Relaxed crystal structures

GeO2 (P42/mnm), relaxed in PBE0:
{"group": "P4_2/mnm", "cell": {"a": 4.407, "c": 2.863}, "sites": [["Ge", "2a", 0, 0, 0], ["O", "4f", 0.3064, 0.3064, 0]]}

Ti2GeO6 (C2/m), relaxed in r2SCAN:
{"group": "C2/m", "cell": {"a": 13.998, "b": 2.934, "c": 4.625, "beta": 93.25}, "sites": [["Ge", "2a", 0, 0, 0], ["Ti", "4i", 0.6562, 0, 0.5301], ["O", "4i", 0.0943, 0, 0.3028], ["O", "4i", 0.5623, 0, 0.8213], ["O", "4i", 0.2248, 0, 0.7053]]}

GeSiO4 (Cmcm), relaxed in r2SCAN:
{"group": "Cmcm", "cell": {"a": 5.276, "b": 7.627, "c": 6.007}, "sites": [["Ge", "4a", 0, 0, 0], ["Si", "4c", 0, 0.3473, 0.25], ["O", "8f", 0, 0.2319, 0.0283], ["O", "8g", 0.2565, 0.4755, 0.25]]}

RaGeTeO6 (P312), relaxed in r2SCAN:
{"group": "P312", "cell": {"a": 5.125, "c": 6.031}, "sites": [["Ra", "1a", 0, 0, 0], ["Ge", "1d", "1/3", "2/3", 0.5], ["Te", "1f", "2/3", "1/3", 0.5], ["O", "6l", 0.0038, 0.3912, 0.6806]]}
